Relaxed structures from a DFT study of Ni(CH3N(CH3)CH2CHN(CH3)CH3)Cl2 adsorbed on Ni-terminated δ-Ni2Si(100) (axes b < a < c)

They can include metastable forms and reference structures, such as a clean host or a free molecule. Learned potentials proposed many of the starting structures, and made any amorphous part.

A slab (C6Cl2H15N2Ni73Si36), relaxed in rev-vdW-DF2 with the first 48 atoms held:
134
Lattice="13.1821 0 0 -5.6624 11.904 0 0 0 25" pbc="T T F"
Ni -0.02 1.707 6
Ni 10.021 3.691 6
Ni 6.881 5.675 6
Ni 3.74 7.659 6
Ni 0.599 9.643 6
Ni -2.542 11.627 6
Ni 4.464 1.849 6.646
Ni 1.323 3.833 6.646
Ni -1.818 5.817 6.646
Ni 8.223 7.801 6.646
Ni 5.083 9.785 6.646
Ni 1.942 11.769 6.646
Si 8.826 1.8 6.872
Si 5.686 3.784 6.872
Si 2.545 5.768 6.872
Si -0.596 7.752 6.872
Si -3.737 9.736 6.872
Si 6.305 11.72 6.872
Si 2.235 1.8 7.232
Si -0.905 3.784 7.232
Si 9.136 5.768 7.232
Si 5.995 7.752 7.232
Si 2.854 9.736 7.232
Si -0.286 11.72 7.232
Ni 11.055 1.849 7.459
Ni 7.914 3.833 7.459
Ni 4.773 5.817 7.459
Ni 1.632 7.801 7.459
Ni -1.508 9.785 7.459
Ni -4.649 11.769 7.459
Ni 6.571 1.707 8.104
Ni 3.43 3.691 8.104
Ni 0.289 5.675 8.104
Ni -2.851 7.659 8.104
Ni 7.19 9.643 8.104
Ni 4.049 11.627 8.104
Ni 3.47 0.277 8.508
Ni 0.33 2.261 8.508
Ni 10.371 4.245 8.508
Ni 7.23 6.229 8.508
Ni 4.09 8.213 8.508
Ni 0.949 10.197 8.508
Ni 12.169 0.135 9.154
Ni 9.028 2.119 9.154
Ni 5.887 4.103 9.154
Ni 2.747 6.087 9.154
Ni -0.394 8.071 9.154
Ni -3.535 10.055 9.154
Si 4.678 2.165 9.323
Si 1.52 4.151 9.31
Si -1.623 6.125 9.292
Si 8.417 8.13 9.349
Si 7.811 0.186 9.364
Si 5.287 10.11 9.365
Si 4.968 6.123 9.701
Si 1.197 0.156 9.788
Si 11.234 2.126 9.795
Si 8.077 4.121 9.804
Si 1.826 8.092 9.78
Si -1.338 10.066 9.78
Ni 5.561 0.099 9.925
Ni 2.437 2.125 9.896
Ni -0.722 4.064 9.91
Ni 9.313 6.056 9.891
Ni 6.179 8.046 9.929
Ni 3.039 10.029 9.935
Ni 10.044 0.238 10.545
Ni 6.905 2.211 10.534
Ni 0.614 6.183 10.545
Ni 7.513 10.158 10.532
Ni -2.579 8.166 10.566
Ni 3.847 4.292 10.676
Ni 10.047 3.737 11.044
Ni 3.796 7.607 11.038
Ni 0.631 9.682 11.044
Ni -2.505 11.694 11.033
Ni 0.027 1.751 11.068
Ni 6.744 5.68 11.102
Ni 4.448 1.854 11.544
Ni 1.289 3.838 11.548
Ni -1.817 5.77 11.51
Ni 8.197 7.721 11.576
Ni 5.046 9.735 11.59
Ni 1.926 11.755 11.599
Si 2.51 5.708 11.998
Si -0.658 7.705 11.995
Si 2.207 1.738 12.172
Ni 11.046 1.825 12.22
Si 5.623 3.739 12.244
Ni 7.889 3.793 12.217
Si 9.115 5.725 12.184
Si 5.973 7.712 12.244
Ni 1.639 7.792 12.242
Ni -1.546 9.775 12.197
Ni -4.66 11.688 12.218
Si 8.78 1.719 12.333
Si -0.903 3.799 12.258
Si -3.798 9.581 12.3
Si 2.847 9.729 12.273
Si 6.255 11.628 12.304
Si -0.306 11.718 12.253
Ni 4.71 5.829 12.713
Ni 6.524 1.687 12.897
Ni 7.154 9.572 12.881
Ni 4.031 11.586 12.913
Ni 3.352 3.556 12.999
Ni 0.248 5.776 13.024
Ni -2.809 7.538 12.961
Ni 2.426 5.518 14.248
H 0.781 7.789 14.419
H -1.999 5.04 14.724
C 0.188 6.9 14.706
Cl 4.523 6.426 14.852
N -2.458 7.097 14.922
H 9.457 5.404 15.018
Cl 2.933 3.381 15.125
H -1.051 8.599 15.162
C -2.695 5.68 15.28
C -1.08 7.514 15.347
H 8.735 7.659 15.384
H -3.255 8.99 15.469
N 1.115 6.198 15.635
H 0.054 4.372 15.676
C -3.426 7.928 15.686
H 2.25 7.943 16.023
C 0.495 5.086 16.382
H -2.55 5.537 16.367
H -1.031 7.372 16.447
C 1.778 7.126 16.582
H -3.309 7.751 16.773
H 1.266 4.572 16.966
H -0.28 5.465 17.071
H 2.555 6.584 17.137
H 1.044 7.542 17.296

A slab (C6Cl2H15N2Ni73Si36, net moment 0.5 μB), relaxed in rev-vdW-DF2 with the first 48 atoms held:
134
Lattice="13.1821 0 0 -5.6624 11.904 0 0 0 25" pbc="T T F"
Ni -0.02 1.707 6
Ni 10.021 3.691 6
Ni 6.881 5.675 6
Ni 3.74 7.659 6
Ni 0.599 9.643 6
Ni -2.542 11.627 6
Ni 4.464 1.849 6.646
Ni 1.323 3.833 6.646
Ni -1.818 5.817 6.646
Ni 8.223 7.801 6.646
Ni 5.083 9.785 6.646
Ni 1.942 11.769 6.646
Si 8.826 1.8 6.872
Si 5.686 3.784 6.872
Si 2.545 5.768 6.872
Si -0.596 7.752 6.872
Si -3.737 9.736 6.872
Si 6.305 11.72 6.872
Si 2.235 1.8 7.232
Si -0.905 3.784 7.232
Si 9.136 5.768 7.232
Si 5.995 7.752 7.232
Si 2.854 9.736 7.232
Si -0.286 11.72 7.232
Ni 11.055 1.849 7.459
Ni 7.914 3.833 7.459
Ni 4.773 5.817 7.459
Ni 1.632 7.801 7.459
Ni -1.508 9.785 7.459
Ni -4.649 11.769 7.459
Ni 6.571 1.707 8.104
Ni 3.43 3.691 8.104
Ni 0.289 5.675 8.104
Ni -2.851 7.659 8.104
Ni 7.19 9.643 8.104
Ni 4.049 11.627 8.104
Ni 3.47 0.277 8.508
Ni 0.33 2.261 8.508
Ni 10.371 4.245 8.508
Ni 7.23 6.229 8.508
Ni 4.09 8.213 8.508
Ni 0.949 10.197 8.508
Ni 12.169 0.135 9.154
Ni 9.028 2.119 9.154
Ni 5.887 4.103 9.154
Ni 2.747 6.087 9.154
Ni -0.394 8.071 9.154
Ni -3.535 10.055 9.154
Si 7.815 0.166 9.323
Si 4.655 2.156 9.275
Si 1.511 4.15 9.325
Si -1.645 6.135 9.389
Si 8.432 8.108 9.383
Si 5.292 10.106 9.354
Si 4.975 6.129 9.714
Si 1.192 0.159 9.782
Si 11.241 2.135 9.787
Si 8.102 4.128 9.762
Si 1.832 8.089 9.776
Si -1.331 10.071 9.774
Ni 5.559 0.106 9.89
Ni 2.423 2.107 9.901
Ni -0.724 4.082 9.931
Ni 6.188 8.053 9.933
Ni 3.05 10.02 9.935
Ni 9.295 6.043 10.036
Ni 10.05 0.239 10.535
Ni 6.904 2.171 10.533
Ni 0.586 6.207 10.515
Ni 7.531 10.155 10.532
Ni 3.765 4.29 10.575
Ni -2.538 8.17 10.569
Ni 0.036 1.789 11.035
Ni 10.074 3.737 11.046
Ni 0.659 9.719 11.023
Ni -2.515 11.709 11.038
Ni 6.83 5.742 11.068
Ni 3.822 7.584 11.09
Ni 4.439 1.853 11.505
Ni 1.357 3.813 11.569
Ni -1.901 5.784 11.649
Ni 8.231 7.746 11.641
Ni 5.06 9.75 11.585
Ni 1.927 11.776 11.562
Si 5.655 3.756 11.852
Ni 7.929 3.817 12.115
Si 2.535 5.725 12.08
Si -0.628 7.693 12.117
Si 8.819 1.733 12.175
Si 2.245 1.802 12.248
Ni 11.077 1.816 12.221
Ni 1.628 7.796 12.184
Si -3.774 9.69 12.2
Ni -1.49 9.813 12.168
Ni -4.675 11.764 12.205
Si -0.281 11.754 12.207
Si -0.898 3.787 12.266
Si 5.993 7.733 12.255
Si 2.849 9.731 12.262
Si 6.251 11.626 12.312
Ni 4.809 5.801 12.643
Si 9.087 5.804 12.59
Ni 0.304 5.655 12.839
Ni 6.55 1.737 12.935
Ni 7.174 9.609 12.882
Ni 4.022 11.599 12.891
Ni 3.473 3.657 12.995
Ni -2.775 7.743 12.951
Ni 6.269 4.127 13.978
H 9.384 4.314 14.503
C 9.027 5.358 14.551
H 7.03 7.174 14.661
Cl 4.181 4.9 14.782
N -2.699 7.52 14.949
H -0.624 7.05 15.027
Cl 6.339 2.045 15.075
H 8.609 8.521 15.136
N 7.675 5.231 15.201
H -2.142 5.536 15.183
H -1.012 8.781 15.209
C 10.117 6.112 15.34
H -3.14 9.537 15.368
C 7.062 6.526 15.546
C -1.328 7.765 15.476
C -3.571 8.549 15.572
H 6.036 6.36 15.896
H 8.272 3.49 16.264
H 9.916 6.108 16.429
H 7.624 7.025 16.355
C 7.801 4.458 16.464
H -1.318 7.651 16.576
H -3.627 8.395 16.667
H 6.799 4.285 16.878
H 8.394 5.016 17.211

A slab (C6Cl2H15N2Ni73Si36), relaxed in rev-vdW-DF2 with the first 48 atoms held:
134
Lattice="13.1821 0 0 -5.6624 11.904 0 0 0 25" pbc="T T F"
Ni -0.02 1.707 6
Ni 10.021 3.691 6
Ni 6.881 5.675 6
Ni 3.74 7.659 6
Ni 0.599 9.643 6
Ni -2.542 11.627 6
Ni 4.464 1.849 6.646
Ni 1.323 3.833 6.646
Ni -1.818 5.817 6.646
Ni 8.223 7.801 6.646
Ni 5.083 9.785 6.646
Ni 1.942 11.769 6.646
Si 8.826 1.8 6.872
Si 5.686 3.784 6.872
Si 2.545 5.768 6.872
Si -0.596 7.752 6.872
Si -3.737 9.736 6.872
Si 6.305 11.72 6.872
Si 2.235 1.8 7.232
Si -0.905 3.784 7.232
Si 9.136 5.768 7.232
Si 5.995 7.752 7.232
Si 2.854 9.736 7.232
Si -0.286 11.72 7.232
Ni 11.055 1.849 7.459
Ni 7.914 3.833 7.459
Ni 4.773 5.817 7.459
Ni 1.632 7.801 7.459
Ni -1.508 9.785 7.459
Ni -4.649 11.769 7.459
Ni 6.571 1.707 8.104
Ni 3.43 3.691 8.104
Ni 0.289 5.675 8.104
Ni -2.851 7.659 8.104
Ni 7.19 9.643 8.104
Ni 4.049 11.627 8.104
Ni 3.47 0.277 8.508
Ni 0.33 2.261 8.508
Ni 10.371 4.245 8.508
Ni 7.23 6.229 8.508
Ni 4.09 8.213 8.508
Ni 0.949 10.197 8.508
Ni 12.169 0.135 9.154
Ni 9.028 2.119 9.154
Ni 5.887 4.103 9.154
Ni 2.747 6.087 9.154
Ni -0.394 8.071 9.154
Ni -3.535 10.055 9.154
Si -1.614 6.134 9.249
Si 8.411 8.115 9.25
Si 7.816 0.193 9.369
Si 4.671 2.175 9.364
Si 1.532 4.16 9.37
Si 5.278 10.11 9.379
Si 8.103 4.129 9.735
Si 1.828 8.101 9.704
Si 1.177 0.152 9.781
Si 11.24 2.133 9.789
Si 4.95 6.093 9.822
Si -1.299 10.084 9.777
Ni 5.578 0.13 9.938
Ni 2.418 2.087 9.926
Ni -0.707 4.102 9.916
Ni 9.315 6.053 9.863
Ni 6.16 8.033 9.898
Ni 3.039 10.017 9.943
Ni 10.037 0.212 10.529
Ni 3.744 4.194 10.53
Ni -2.529 8.167 10.525
Ni 6.972 2.332 10.645
Ni 7.46 10.157 10.566
Ni 0.699 6.294 10.656
Ni 0.018 1.782 11.041
Ni 9.983 3.681 11.049
Ni -2.51 11.698 11.038
Ni 6.93 5.585 11.129
Ni 3.606 7.644 11.114
Ni 0.657 9.525 11.092
Ni -1.855 5.839 11.437
Ni 8.186 7.717 11.426
Ni 4.47 1.841 11.595
Ni 1.256 3.834 11.605
Ni 5.08 9.67 11.625
Ni 1.889 11.687 11.583
Si -3.765 9.71 11.892
Si -0.671 7.688 12.15
Si 8.765 1.67 12.232
Ni 11.041 1.726 12.199
Si -1.019 3.735 12.208
Ni 4.727 5.748 12.229
Si 9.16 5.718 12.174
Si 5.97 7.65 12.205
Si 2.817 9.652 12.245
Ni -1.533 9.763 12.187
Ni -4.696 11.755 12.197
Si 2.227 1.799 12.252
Si 5.682 3.688 12.334
Si 2.446 5.694 12.262
Si -0.319 11.686 12.265
Si 6.242 11.512 12.379
Ni 7.962 3.779 12.638
Ni 1.57 7.745 12.787
Ni 6.541 1.6 12.946
Ni 3.399 3.654 12.893
Ni -2.994 7.668 12.918
Ni 3.993 11.526 12.883
Ni 0.076 5.649 12.986
Ni 7.311 9.432 12.97
Ni -2.201 5.06 13.745
Cl 8.681 8.411 14.535
Cl 8.998 4.244 14.678
C 0.252 5.503 14.905
N 1.579 7.799 14.869
H -0.363 8.67 14.905
H 0.979 9.825 14.874
H 0.711 4.505 14.952
H 3.677 7.465 14.95
H 3.187 9.181 15.001
C 0.642 8.867 15.292
H -1.747 7.337 15.415
C 2.937 8.171 15.352
N -1.113 5.322 15.454
H 2.206 5.927 15.511
C 1.252 6.476 15.529
H -0.825 3.253 15.79
C -1.722 6.491 16.112
C -1.204 4.13 16.33
H -2.756 6.245 16.384
H 0.614 8.938 16.396
H 2.969 8.155 16.457
H 10.928 3.954 16.595
H 1.025 6.694 16.593
H -1.165 6.77 17.024
H -0.608 4.285 17.247

A slab (C6Cl2H15N2Ni73Si36), relaxed in rev-vdW-DF2 with the first 48 atoms held:
134
Lattice="13.1821 0 0 -5.6624 11.904 0 0 0 25" pbc="T T F"
Ni -0.02 1.707 6
Ni 10.021 3.691 6
Ni 6.881 5.675 6
Ni 3.74 7.659 6
Ni 0.599 9.643 6
Ni -2.542 11.627 6
Ni 4.464 1.849 6.646
Ni 1.323 3.833 6.646
Ni -1.818 5.817 6.646
Ni 8.223 7.801 6.646
Ni 5.083 9.785 6.646
Ni 1.942 11.769 6.646
Si 8.826 1.8 6.872
Si 5.686 3.784 6.872
Si 2.545 5.768 6.872
Si -0.596 7.752 6.872
Si -3.737 9.736 6.872
Si 6.305 11.72 6.872
Si 2.235 1.8 7.232
Si -0.905 3.784 7.232
Si 9.136 5.768 7.232
Si 5.995 7.752 7.232
Si 2.854 9.736 7.232
Si -0.286 11.72 7.232
Ni 11.055 1.849 7.459
Ni 7.914 3.833 7.459
Ni 4.773 5.817 7.459
Ni 1.632 7.801 7.459
Ni -1.508 9.785 7.459
Ni -4.649 11.769 7.459
Ni 6.571 1.707 8.104
Ni 3.43 3.691 8.104
Ni 0.289 5.675 8.104
Ni -2.851 7.659 8.104
Ni 7.19 9.643 8.104
Ni 4.049 11.627 8.104
Ni 3.47 0.277 8.508
Ni 0.33 2.261 8.508
Ni 10.371 4.245 8.508
Ni 7.23 6.229 8.508
Ni 4.09 8.213 8.508
Ni 0.949 10.197 8.508
Ni 12.169 0.135 9.154
Ni 9.028 2.119 9.154
Ni 5.887 4.103 9.154
Ni 2.747 6.087 9.154
Ni -0.394 8.071 9.154
Ni -3.535 10.055 9.154
Si 7.798 0.193 9.333
Si 8.435 8.119 9.301
Si 5.286 10.111 9.298
Si 4.667 2.172 9.363
Si 1.531 4.158 9.36
Si -1.609 6.138 9.354
Si 1.19 0.178 9.735
Si 11.253 2.154 9.685
Si 8.109 4.1 9.802
Si 4.951 6.104 9.787
Si 1.815 8.088 9.789
Si -1.339 10.069 9.798
Ni 5.553 0.097 9.93
Ni 2.418 2.084 9.926
Ni -0.721 4.071 9.922
Ni 9.318 6.046 9.9
Ni 6.194 8.073 9.882
Ni 3.056 10.055 9.886
Ni 6.867 2.217 10.524
Ni 3.751 4.195 10.531
Ni 0.614 6.183 10.53
Ni -2.514 8.149 10.527
Ni 10.061 0.37 10.696
Ni 7.592 10.238 10.675
Ni 6.899 5.71 11.038
Ni 0.651 9.703 11.04
Ni -0.121 1.656 11.096
Ni 10.084 3.527 11.123
Ni 3.775 7.714 11.065
Ni -2.657 11.628 11.093
Ni 8.204 7.774 11.508
Ni 5.078 9.788 11.521
Ni 4.434 1.77 11.588
Ni 1.275 3.742 11.574
Ni -1.882 5.733 11.572
Ni 1.978 11.754 11.567
Si 6.231 11.714 12.002
Si 2.204 1.739 12.236
Si 8.854 1.727 12.236
Si -0.942 3.697 12.209
Ni 7.868 3.78 12.196
Ni 4.723 5.748 12.213
Si 9.086 5.729 12.211
Ni 1.592 7.748 12.21
Si 5.962 7.673 12.151
Si -3.784 9.658 12.191
Ni -1.513 9.723 12.2
Si 2.842 9.7 12.168
Si -0.289 11.671 12.248
Si 5.607 3.664 12.318
Si 2.458 5.645 12.304
Si -0.676 7.618 12.305
Ni -4.722 11.744 12.647
Ni 6.57 1.641 12.872
Ni 3.375 3.608 12.888
Ni 0.227 5.583 12.87
Ni -2.917 7.597 12.873
Ni 11.117 1.829 12.989
Ni 7.132 9.456 12.971
Ni 4.014 11.518 13.108
Ni 6.258 11.468 14.217
H 10.173 4.473 14.484
Cl 0.851 0.275 14.847
H 8.916 3.257 14.784
H -0.784 4.101 14.84
N 10.928 2.574 15.017
N 3.494 11.459 15.034
H 1.427 11.822 14.995
H 8.082 1.395 15.088
C 9.892 3.627 15.124
Cl 6.708 9.271 15.105
H 2.336 9.685 15.053
H 4.108 9.43 15.187
H -0.145 2.502 15.325
C 7.989 0.362 15.445
C 10.486 0.035 15.48
C -0.975 3.206 15.451
C 3.268 10.063 15.495
C 10.624 1.454 15.99
H 9.811 3.985 16.168
H 5.17 11.262 16.28
H 7.884 0.359 16.546
H -1.051 3.515 16.51
H 9.745 1.762 16.582
H 3.184 10.049 16.597
H 11.466 1.413 16.695

A slab (C6Cl2H15N2Ni73Si36), relaxed in rev-vdW-DF2 with the first 48 atoms held:
134
Lattice="13.1821 0 0 -5.6624 11.904 0 0 0 25" pbc="T T F"
Ni -0.02 1.707 6
Ni 10.021 3.691 6
Ni 6.881 5.675 6
Ni 3.74 7.659 6
Ni 0.599 9.643 6
Ni -2.542 11.627 6
Ni 4.464 1.849 6.646
Ni 1.323 3.833 6.646
Ni -1.818 5.817 6.646
Ni 8.223 7.801 6.646
Ni 5.083 9.785 6.646
Ni 1.942 11.769 6.646
Si 8.826 1.8 6.872
Si 5.686 3.784 6.872
Si 2.545 5.768 6.872
Si -0.596 7.752 6.872
Si -3.737 9.736 6.872
Si 6.305 11.72 6.872
Si 2.235 1.8 7.232
Si -0.905 3.784 7.232
Si 9.136 5.768 7.232
Si 5.995 7.752 7.232
Si 2.854 9.736 7.232
Si -0.286 11.72 7.232
Ni 11.055 1.849 7.459
Ni 7.914 3.833 7.459
Ni 4.773 5.817 7.459
Ni 1.632 7.801 7.459
Ni -1.508 9.785 7.459
Ni -4.649 11.769 7.459
Ni 6.571 1.707 8.104
Ni 3.43 3.691 8.104
Ni 0.289 5.675 8.104
Ni -2.851 7.659 8.104
Ni 7.19 9.643 8.104
Ni 4.049 11.627 8.104
Ni 3.47 0.277 8.508
Ni 0.33 2.261 8.508
Ni 10.371 4.245 8.508
Ni 7.23 6.229 8.508
Ni 4.09 8.213 8.508
Ni 0.949 10.197 8.508
Ni 12.169 0.135 9.154
Ni 9.028 2.119 9.154
Ni 5.887 4.103 9.154
Ni 2.747 6.087 9.154
Ni -0.394 8.071 9.154
Ni -3.535 10.055 9.154
Si -1.618 6.13 9.244
Si 7.804 0.194 9.327
Si 5.294 10.101 9.323
Si 4.661 2.173 9.354
Si 1.539 4.148 9.36
Si 8.42 8.13 9.373
Si 11.237 2.144 9.725
Si 1.178 0.149 9.805
Si 8.107 4.128 9.766
Si 4.949 6.091 9.799
Si 1.827 8.082 9.774
Si -1.337 10.08 9.775
Ni 5.569 0.122 9.924
Ni 2.406 2.081 9.933
Ni -0.708 4.061 9.877
Ni 9.31 6.065 9.876
Ni 6.182 8.031 9.921
Ni 3.051 10.049 9.902
Ni 3.733 4.196 10.533
Ni 7.533 10.127 10.529
Ni 10.083 0.312 10.649
Ni 6.919 2.321 10.594
Ni 0.656 6.15 10.569
Ni -2.576 8.181 10.566
Ni 3.79 7.737 11.035
Ni 0.627 9.68 11.038
Ni -2.512 11.68 11.033
Ni -0.146 1.697 11.13
Ni 9.996 3.593 11.094
Ni 6.912 5.654 11.061
Ni -1.854 5.733 11.406
Ni 5.075 9.786 11.539
Ni 1.929 11.724 11.549
Ni 4.436 1.813 11.578
Ni 1.276 3.794 11.61
Ni 8.226 7.725 11.631
Si -0.605 7.722 11.891
Si 8.735 1.683 12.145
Si -0.914 3.72 12.144
Si 5.624 3.708 12.235
Si 9.143 5.707 12.168
Ni 4.696 5.79 12.203
Si 5.981 7.717 12.241
Ni 1.647 7.759 12.209
Si 2.85 9.716 12.212
Ni -1.548 9.759 12.202
Ni -4.65 11.685 12.22
Si 6.244 11.693 12.216
Si 2.199 1.759 12.258
Si -0.301 11.682 12.252
Si 2.411 5.639 12.384
Si -3.79 9.562 12.38
Ni 7.896 3.779 12.498
Ni 10.92 1.847 12.728
Ni 6.518 1.62 12.897
Ni 3.395 3.623 12.899
Ni 7.139 9.607 12.871
Ni 0.086 5.727 12.965
Ni -2.715 7.484 12.954
Ni 4.006 11.542 13.017
Ni 10.683 4.371 13.591
H -0.031 2.34 14.376
Cl 8.384 4.521 14.602
Cl -1.502 6.325 14.636
C 10.588 1.872 14.697
H 9.529 2.129 14.838
H 5.636 9.864 15.002
N 4.206 11.429 15.032
H 11.868 0.16 15.154
N 11.327 3.046 15.197
H 3.947 9.333 15.213
C -0.397 2.832 15.286
C 10.877 0.558 15.418
H 8.162 0.766 15.357
H 0.11 3.8 15.397
H 2.185 10.921 15.379
C 4.68 10.102 15.492
C 2.898 11.7 15.68
H -0.148 2.2 16.159
H 10.845 0.681 16.525
C 10.845 3.53 16.513
H 9.758 3.658 16.49
H 4.815 10.103 16.59
H -1.865 4.497 16.729
H 3.009 11.695 16.78
H 11.119 2.813 17.307
